Crystal record: Zr5Ni2Ag (P-4m2)

This crystal was modelled from Ti5Pt3 (P-4m2; itself a constructed crystal) by replacing Ti by Zr, then replacing 66.7% of the Pt by Ni in an ordered pattern, then replacing Pt by Ag.

Method
We optimised the atoms and lattice with plane-wave r2SCAN in VASP, keeping the symmetry. For comparison we relaxed it with PBEsol (VASP), the machine-learned potential SevenNet-0 and GAM (VASP).

Computing times, on virtual CPUs of a shared AMD EPYC server
Method | k-points | One run
r2SCAN (VASP) | 7×7×7 | 3.6 min on 4 CPUs
PBEsol (VASP) | 7×7×7 | 1.8 min on 2 CPUs
GAM (VASP) | 7×7×7 | 3.5 min on 1 CPU
SevenNet-0 | n/a | under 1 s on 1 CPU
One run is the wall time to compute the 8-atom cell from scratch, at fixed geometry with those k-points, plus any analysis of its bands, orbitals and charges, which differs between methods.

The properties listed below are for a state with no moment on Ni. GAM is a nonseparable gradient functional of the Minnesota family, made for molecules, including those with transition metals. The density of states is a broadened average over interpolated bands, and can be 20% or more from the value at the Fermi level itself.

Properties
Formation energy (eV/atom): r2SCAN gives −0.031, PBEsol gives −0.079, SevenNet-0 gives −0.080, GAM gives 0.091
Volume per atom (Å³): r2SCAN gives 18.71, PBEsol gives 18.15, SevenNet-0 gives 18.78, GAM gives 19.47
Bulk modulus (GPa): SevenNet-0 gives 86
Density of states at E_F (states/eV per atom): r2SCAN gives 0.80, PBEsol gives 0.89, GAM gives 1.07

It has no band gap in r2SCAN, and the states at the Fermi level are mainly Zr d and Ni d.

Stability
At 0 K, SevenNet-0 finds no imaginary vibration in a supercell of 64 atoms.

Structure
data_Zr5Ni2Ag
_symmetry_space_group_name_H-M 'P-4m2'
_symmetry_Int_Tables_number 115
_cell_length_a 5.264
_cell_length_b 5.264
_cell_length_c 5.402
_cell_angle_alpha 90
_cell_angle_beta 90
_cell_angle_gamma 90
loop_
_atom_site_label
_atom_site_fract_x
_atom_site_fract_y
_atom_site_fract_z
Zr1 0 0 0
Zr2 0.2519 0.5 0.2578
Ag1 0 0 0.5
Ni1 0.5 0 0.2184